Sc6Zr3S2O (C2/m)

Sc6Zr3S2O was derived from Sc2ZrO (Cmmm; itself a constructed crystal) by replacing 66.7% of the O by S in an ordered pattern.

The geometry is from r2SCAN (500 eV cutoff) under symmetry constraints. Values from PBEsol and the machine-learned potential MACE-MPA-0 follow a separate relaxation.

Computing times, on virtual CPUs of a shared AMD EPYC server
Method | k-points | One run
r2SCAN | 5×5×5 | 1.9 min on 1 CPU
PBEsol | 5×5×5 | 72 s on 1 CPU
r2SCAN+D3(BJ) | 5×5×5 | 66 s on 1 CPU
MACE-MPA-0 | n/a | under 1 s on 1 CPU
One run is the wall time to compute the 12-atom cell from scratch, at fixed geometry with those k-points, plus any analysis of its bands, orbitals and charges, which differs between methods.

The formation energy's elemental references include the S8 molecule. The density of states is a broadened average over interpolated bands, and can be 20% or more from the value at the Fermi level itself.

data_Sc6Zr3S2O
_symmetry_space_group_name_H-M 'C2/m'
_symmetry_Int_Tables_number 12
_cell_length_a 8.405
_cell_length_b 9.679
_cell_length_c 6.037
_cell_angle_alpha 90
_cell_angle_beta 93.12
_cell_angle_gamma 90
loop_
_atom_site_label
_atom_site_fract_x
_atom_site_fract_y
_atom_site_fract_z
S1 0.1619 0 0.1552
O1 0 0.5 0.5
Sc1 0.3422 0.1613 0.36
Sc2 0 0.1964 0
Zr1 0 0 0.5
Zr2 0.649 0 0.1656

Formation energy (eV/atom): r2SCAN gives −1.121, PBEsol gives −1.058, MACE-MPA-0 gives −1.003
Volume per atom (Å³): r2SCAN gives 20.43, PBEsol gives 19.65, MACE-MPA-0 gives 20.37
Bulk modulus (GPa): MACE-MPA-0 gives 85
Density of states within 0.4 eV of E_F (states/eV per atom): r2SCAN gives 0.88, PBEsol gives 0.99

It has no band gap in r2SCAN, and the states at the Fermi level are mainly Sc d and Zr d.

At 0 K, r2SCAN finds almost no stiffness against one strain. Its r2SCAN energy of mixing from Sc2ZrO and Sc2ZrS in the Cmmm structure is +22 meV/atom.